Relaxed surfaces of Li2ZrCl6 (P42/mnm)

Miller indices refer to the conventional cell with roughly a = 6.0 Å, c = 11.2 Å. A slab's termination, or an adsorbate's site, needn't be the most stable one. Unless it was free, the lattice is the bulk crystal's, which may come from another functional.

A (001) slab (12 Cl, 4 Li and 2 Zr atoms), relaxed in r2SCAN+rVV10:
18
Lattice="5.9955 0 0 0 5.9955 0 0 0 24.2289" pbc="T T F"
Cl 4.761 1.234 7.52
Cl 1.234 4.761 7.52
Li 2.998 2.998 7.846
Zr 0 0 9.246
Cl 1.75 1.75 9.388
Cl 4.246 4.246 9.388
Cl 4.814 1.182 11.101
Cl 1.182 4.814 11.101
Li 2.998 2.998 11.311
Li 0 0 12.918
Cl 1.816 1.816 13.128
Cl 4.18 4.18 13.128
Cl 4.748 1.248 14.84
Cl 1.248 4.748 14.84
Zr 2.998 2.998 14.983
Li 0 0 16.382
Cl 1.764 1.764 16.709
Cl 4.232 4.232 16.709

A (101) slab (24 Cl, 8 Li and 4 Zr atoms), relaxed in r2SCAN+rVV10:
36
Lattice="5.9955 0 0 0 12.591 0 0 0 24.0873" pbc="T T F"
Cl 1.892 2.254 7.572
Cl 4.489 4.553 7.618
Cl 1.106 8.55 7.572
Cl 4.504 10.849 7.618
Li 3.169 0.163 8.166
Li 5.825 6.458 8.166
Zr 3.055 3.483 9.316
Zr 5.938 9.779 9.316
Cl 1.641 5.518 9.387
Cl 1.357 11.814 9.387
Cl 4.575 1.521 9.484
Cl 4.418 7.817 9.484
Cl 1.532 2.52 11.056
Cl 4.4 4.595 11.114
Cl 1.466 8.816 11.056
Cl 4.593 10.89 11.114
Li 0.006 0.396 11.295
Li 2.992 6.692 11.295
Li 5.99 3.63 12.792
Li 3.003 9.926 12.792
Cl 4.464 1.506 13.031
Cl 1.403 5.727 12.973
Cl 4.53 7.801 13.031
Cl 1.595 12.022 12.973
Cl 1.42 2.505 14.603
Cl 1.577 8.8 14.603
Cl 4.638 4.803 14.7
Cl 4.355 11.099 14.7
Zr 2.94 0.543 14.771
Zr 0.058 6.839 14.771
Li 2.827 3.863 15.921
Li 0.171 10.159 15.921
Cl 4.104 1.772 16.516
Cl 1.492 5.768 16.47
Cl 4.89 8.067 16.516
Cl 1.506 12.064 16.47

A (110) slab (36 Cl, 12 Li and 6 Zr atoms), relaxed in r2SCAN+rVV10:
54
Lattice="8.479 0 0 0 11.0719 0 0 0 28.4444" pbc="T T F"
Cl 0 0 7.495
Cl 4.239 3.682 8.294
Cl 4.239 7.39 8.294
Zr 0 0 9.845
Cl 1.717 5.536 9.824
Zr 4.239 5.536 9.833
Cl 6.762 5.536 9.824
Cl 1.705 1.816 9.951
Cl 6.774 1.816 9.951
Cl 1.705 9.256 9.951
Cl 6.774 9.256 9.951
Li 0 3.684 10.138
Li 0 7.388 10.138
Li 4.239 2.016 10.228
Li 4.239 9.056 10.228
Cl 4.239 0 11.716
Cl 4.239 3.839 11.693
Cl 4.239 7.233 11.693
Cl 0 0 12.416
Cl 0 3.72 12.549
Cl 0 7.352 12.549
Zr 4.239 0 14.222
Li 0 1.718 14.222
Cl 2.563 1.803 14.222
Cl 5.916 1.803 14.222
Li 4.239 3.712 14.222
Zr 0 5.536 14.222
Cl 2.469 5.536 14.222
Cl 6.01 5.536 14.222
Li 4.239 7.36 14.222
Cl 2.563 9.269 14.222
Cl 5.916 9.269 14.222
Li 0 9.354 14.222
Cl 0 3.72 15.895
Cl 0 7.352 15.895
Cl 0 0 16.028
Cl 4.239 0 16.729
Cl 4.239 3.839 16.752
Cl 4.239 7.233 16.752
Li 4.239 2.016 18.217
Li 4.239 9.056 18.217
Li 0 3.684 18.306
Li 0 7.388 18.306
Cl 1.705 1.816 18.493
Cl 6.774 1.816 18.493
Cl 1.705 9.256 18.493
Cl 6.774 9.256 18.493
Zr 0 0 18.6
Cl 1.717 5.536 18.62
Zr 4.239 5.536 18.612
Cl 6.762 5.536 18.62
Cl 4.239 3.682 20.15
Cl 4.239 7.39 20.15
Cl 0 0 20.949

A (211) slab (48 Cl, 16 Li and 8 Zr atoms), relaxed in r2SCAN+rVV10 with the first 34 atoms held:
72
Lattice="12.591 0 0 5.7099 12.1297 0 0 0 27.3961" pbc="T T F"
Li 12.787 1.389 11.527
Cl 10.437 5.173 11.452
Li 9.347 7.454 11.527
Cl 8.314 9.782 11.632
Cl 7.314 3.376 11.769
Cl 14.61 10.036 12.078
Cl 13.61 3.679 12.301
Zr 12.591 5.927 12.395
Zr 9.15 11.992 12.395
Cl 11.572 8.175 12.489
Cl 10.572 1.818 12.712
Cl 5.277 8.478 13.022
Cl 4.277 2.072 13.158
Li 3.244 4.4 13.263
Cl 14.745 6.681 13.338
Li 12.395 10.465 13.263
Cl 1.286 0.287 13.525
Cl 8.45 6.984 13.871
Cl 7.582 0.59 14.058
Li 6.492 2.871 14.133
Li 15.642 8.936 14.133
Cl 5.46 5.199 14.238
Cl 10.169 10.923 14.375
Cl 11.755 5.453 14.684
Cl 16.464 11.226 14.907
Zr 9.736 1.344 15.001
Zr 6.295 7.409 15.001
Cl 8.717 3.592 15.095
Cl 13.427 9.365 15.318
Cl 2.422 3.895 15.628
Cl 7.131 9.618 15.764
Cl 11.89 2.098 15.944
Li 9.54 5.882 15.869
Li 6.099 11.946 15.869
Cl 16.325 10.93 7.539
Cl 5.12 5.504 7.88
Cl 8.533 4.11 8.662
Cl 5.603 2.236 8.897
Cl 13.244 10.019 8.863
Li 6.759 0.202 9.341
Li 3.167 6.076 9.42
Zr 6.361 4.436 9.67
Cl 3.926 8.295 9.735
Zr 15.467 10.557 9.704
Cl 8.969 0.802 9.884
Cl 13.426 6.323 10.109
Cl 2.462 0.92 10.43
Cl 7.203 6.737 10.424
Cl 17.644 11.309 10.742
Li 9.381 3.021 10.827
Li 6.06 8.989 10.813
Cl 4.254 4.79 11.02
Cl 11.318 11.549 11.281
Cl 4.128 7.851 16.115
Cl 5.482 2.481 16.376
Li 12.946 4.25 16.569
Li 9.386 10.411 16.583
Cl 10.392 8.092 16.654
Cl 2.533 0.534 16.972
Cl 7.274 6.351 16.967
Cl 8.901 0.948 17.287
Cl 13.358 6.469 17.512
Zr 3.375 2.835 17.726
Zr 12.57 8.844 17.692
Cl 11.52 11.106 17.661
Li 6.569 1.195 17.976
Li 15.568 7.069 18.055
Cl 4.133 5.034 18.499
Cl 14.793 9.381 18.533
Cl 13.794 3.161 18.734
Cl 4.616 1.767 19.517
Cl 11.712 8.471 19.857

A (212) slab (60 Cl, 20 Li and 10 Zr atoms), relaxed in r2SCAN+rVV10 with the first 48 atoms held:
90
Lattice="12.591 0 0 -2.8549 13.0989 0 0 0 30.205" pbc="T T F"
Zr 6.881 4.244 12.033
Cl 9.035 3.076 12.339
Cl 4.862 12.84 12.326
Li 3.83 7.695 12.435
Cl -1.433 12.37 12.533
Cl 2.74 2.515 12.586
Li 0.782 11.147 12.838
Cl 1.604 6.664 13.052
Zr 0.586 1.5 13.239
Cl 3.008 9.995 13.18
Cl 7.9 6.103 13.299
Cl 9.303 9.434 13.426
Li 10.125 4.951 13.641
Cl 11.022 0.484 13.893
Cl -0.25 3.728 13.946
Li 7.077 8.403 14.044
Cl 1.872 13.022 14.14
Cl 6.045 3.258 14.153
Zr 4.026 11.854 14.446
Cl 4.862 7.352 14.739
Li 3.83 2.207 14.848
Cl 6.18 10.687 14.752
Cl -1.433 6.882 14.946
Cl -0.115 10.125 14.999
Li 0.782 5.659 15.251
Cl 1.604 1.176 15.466
Cl 3.008 4.507 15.593
Cl 7.9 0.615 15.712
Zr 10.322 9.11 15.653
Cl 9.303 3.946 15.84
Li 7.271 12.562 16.054
Cl 8.168 8.095 16.306
Cl 9.486 11.339 16.359
Li 7.077 2.915 16.457
Cl 1.872 7.534 16.553
Cl 3.19 10.869 16.566
Zr 4.026 6.366 16.859
Cl 4.862 1.863 17.153
Cl 6.18 5.198 17.166
Li 0.975 9.817 17.261
Cl 11.158 1.393 17.359
Cl -0.115 4.637 17.412
Li 0.782 0.17 17.664
Cl -1.251 8.786 17.879
Cl 0.153 12.117 18.006
Zr 10.322 3.622 18.066
Cl 5.045 8.225 18.125
Cl 6.448 11.556 18.253
Cl 7.717 10.823 7.486
Cl 5.975 7.91 8.329
Li 3.973 9 8.443
Cl -0.55 7.191 8.649
Cl 4.713 11.015 9.255
Zr 6.891 9.894 9.496
Li 9.765 6.495 9.704
Cl 7.799 5.173 9.929
Cl 9.106 8.732 9.895
Cl 1.552 4.843 10.036
Cl 2.703 8.091 10.138
Cl 5.723 2.525 10.732
Li 3.601 3.807 10.801
Zr 0.579 6.959 10.788
Cl 7.939 11.719 10.847
Cl -0.39 1.853 11.05
Cl -0.212 9.29 11.425
Li 10.03 10.441 11.381
Cl 11.071 5.942 11.59
Cl 4.79 5.579 11.734
Cl 6.078 8.857 11.684
Li 9.895 0.72 11.825
Li 7.437 7.137 18.381
Cl 8.17 2.52 18.69
Li 4.454 10.518 18.734
Cl 9.413 5.751 18.835
Cl 1.905 2.045 18.983
Cl 3.141 5.443 18.98
Zr 4.042 0.861 19.31
Li 1.028 4.222 19.378
Cl 3.183 12.485 19.599
Cl 9.497 12.277 19.665
Cl 8.243 8.951 19.859
Cl 11.422 3.324 20.249
Li 7.411 1.134 20.446
Cl 5.243 2.504 20.616
Zr 7.4 11.137 20.552
Cl 5.281 10.126 21.147
Cl 9.389 0.241 21.325
Cl 0.205 12.972 21.387
Li -1.971 12.054 21.624
Cl 8.726 10.993 22.635

A (102) slab (36 Cl, 12 Li and 6 Zr atoms), relaxed in r2SCAN+rVV10 with the first 26 atoms held:
54
Lattice="5.9955 0 0 0 16.3209 0 0 0 29.4369" pbc="T T F"
Cl 4.19 1.901 11.769
Cl 1.192 9.611 12.184
Li 2.998 4.056 12.345
Cl 4.753 14.759 12.511
Cl 1.756 6.221 12.859
Li 0 0.603 13.025
Cl 4.19 11.369 13.185
Cl 1.192 2.758 13.601
Zr 2.998 13.469 13.702
Cl 4.803 7.859 13.802
Cl 1.805 15.569 14.218
Li 0 10.014 14.379
Cl 4.24 4.396 14.544
Cl 1.242 12.179 14.893
Li 2.998 6.561 15.058
Cl 4.803 1.006 15.219
Cl 1.805 8.716 15.635
Zr 0 3.106 15.735
Cl 4.19 13.817 15.836
Cl 1.192 5.206 16.252
Li 2.998 15.972 16.412
Cl 4.753 10.354 16.578
Cl 1.756 1.816 16.926
Li 0 12.519 17.092
Cl 4.19 6.964 17.252
Cl 1.192 14.674 17.668
Cl 1.729 1.213 7.614
Cl 4.699 2.957 8.37
Cl 4.337 15.747 9.108
Li 5.978 4.696 9.372
Zr 3.089 1.511 9.507
Cl 1.118 7.041 9.525
Cl 1.839 3.605 10.219
Cl 4.325 8.892 10.423
Li 0.035 14.8 10.473
Cl 1.381 0.261 10.939
Cl 4.686 5.445 11.207
Li 3.039 10.683 11.285
Cl 1.858 13.06 11.491
Zr 5.985 7.496 11.62
Zr 2.987 9.079 17.817
Cl 4.856 3.515 17.946
Li 0.041 5.892 18.152
Cl 1.689 11.13 18.23
Cl 4.379 16.314 18.498
Li 3.033 1.775 18.964
Cl 1.327 7.683 19.014
Cl 4.837 12.97 19.218
Cl 4.116 9.534 19.912
Zr 0.091 15.064 19.93
Li 2.981 11.879 20.065
Cl 1.339 0.828 20.329
Cl 1.701 13.618 21.067
Cl 4.727 15.362 21.823

A (313) slab (84 Cl, 28 Li and 14 Zr atoms), relaxed in r2SCAN+rVV10 with the first 72 atoms held:
126
Lattice="12.591 0 0 -2.8549 18.7434 0 0 0 30.103" pbc="T T F"
Zr 0.586 5.843 12.005
Li 3.83 12.09 12.004
Li 7.077 18.338 12.005
Cl 11.022 4.752 12.522
Cl 1.604 10.988 12.484
Cl 4.862 17.206 12.559
Cl 4.727 4.163 12.695
Cl 7.9 10.4 12.657
Cl -1.433 16.714 12.704
Zr 6.881 2.966 12.848
Li 10.125 9.214 12.848
Li 0.782 15.462 12.849
Cl 9.035 1.768 13.002
Cl -0.25 7.962 12.992
Cl 3.008 14.275 13.039
Cl 6.045 7.469 13.137
Cl 2.74 1.18 13.174
Cl 9.303 13.687 13.212
Zr 0.586 0.089 13.691
Li 3.83 6.337 13.691
Li 7.077 12.585 13.692
Cl 1.604 5.235 14.171
Cl 4.862 11.453 14.246
Cl 8.168 17.742 14.209
Cl 7.9 4.647 14.343
Cl -1.433 10.96 14.39
Cl 1.872 17.153 14.381
Li 10.125 3.46 14.534
Li 0.782 9.708 14.535
Zr 4.026 15.956 14.535
Cl -0.25 2.208 14.679
Cl 3.008 8.522 14.726
Cl 6.18 14.758 14.688
Cl 6.045 1.715 14.823
Cl 9.303 7.933 14.898
Cl -0.115 14.17 14.86
Li 3.83 0.583 15.377
Li 7.077 6.831 15.378
Zr 10.322 13.079 15.378
Cl 4.862 5.699 15.932
Cl 8.168 11.988 15.895
Cl -1.251 18.225 15.857
Cl 5.045 17.637 16.03
Cl 11.158 5.207 16.077
Cl 1.872 11.4 16.067
Li 0.782 3.955 16.221
Zr 4.026 10.202 16.221
Li 7.271 16.45 16.22
Cl 3.008 2.768 16.412
Cl 6.18 9.005 16.375
Cl 9.486 15.198 16.365
Cl -0.115 8.417 16.547
Cl 3.19 14.705 16.51
Cl 9.303 2.18 16.585
Li 7.077 1.078 17.065
Zr 10.322 7.326 17.064
Li 0.975 13.573 17.064
Cl -1.251 12.471 17.544
Cl 8.168 6.235 17.581
Cl 2.007 18.689 17.619
Cl 5.045 11.883 17.716
Cl 1.872 5.646 17.754
Cl 8.303 18.197 17.763
Zr 4.026 4.449 17.907
Li 7.271 10.697 17.907
Li -2.073 16.945 17.908
Cl 6.18 3.251 18.061
Cl 9.486 9.445 18.052
Cl 0.153 15.758 18.099
Cl -0.115 2.663 18.233
Cl 3.19 8.952 18.196
Cl 6.448 15.17 18.271
Cl 7.712 15.817 7.479
Cl 5.967 12.823 7.958
Cl -0.553 12.069 8.181
Li 3.971 13.898 8.219
Li 9.796 11.267 9.13
Cl 7.836 9.892 9.17
Cl 1.532 9.557 9.264
Cl 4.713 15.794 9.272
Zr 6.888 14.646 9.361
Cl 5.729 7.173 9.643
Cl 9.102 13.446 9.613
Cl 2.703 12.764 9.769
Cl -0.489 6.407 9.874
Li 3.586 8.441 9.892
Zr 0.576 11.569 10.281
Li 9.846 5.409 10.639
Cl 7.771 4.175 10.871
Cl -1.527 10.466 10.945
Cl 7.942 16.29 10.926
Cl 1.534 3.816 10.967
Cl 4.807 10.095 11.001
Zr 6.884 8.728 11.126
Cl -0.21 13.8 11.198
Cl 5.797 1.362 11.333
Cl 9.029 7.514 11.339
Li 10.027 14.948 11.324
Cl 6.075 13.348 11.404
Cl 12.206 0.724 11.549
Li 3.586 2.575 11.461
Cl 2.739 7.006 11.537
Li 1.043 7.75 18.436
Li 4.449 14.093 18.606
Zr 10.318 1.574 18.796
Cl 11.402 6.758 19.198
Cl 8.169 0.408 19.25
Li 7.33 4.848 19.287
Cl 5.098 6.056 19.419
Cl 8.204 12.358 19.538
Cl -0.961 18.622 19.463
Zr 1.183 17.417 19.628
Cl 3.181 15.922 19.723
Cl 9.382 3.613 19.805
Cl 9.495 15.68 19.759
Cl 3.139 3.233 19.881
Li 1.063 2.01 20.107
Zr 7.393 14.449 20.497
Li 4.553 17.531 20.802
Cl 11.419 1.017 20.906
Cl 5.26 13.393 20.957
Cl 5.239 0.13 21.141
Cl 6.537 16.543 21.549
Cl 0.205 16.163 21.558
Li -1.964 15.208 21.668
Cl 8.723 14.043 22.542
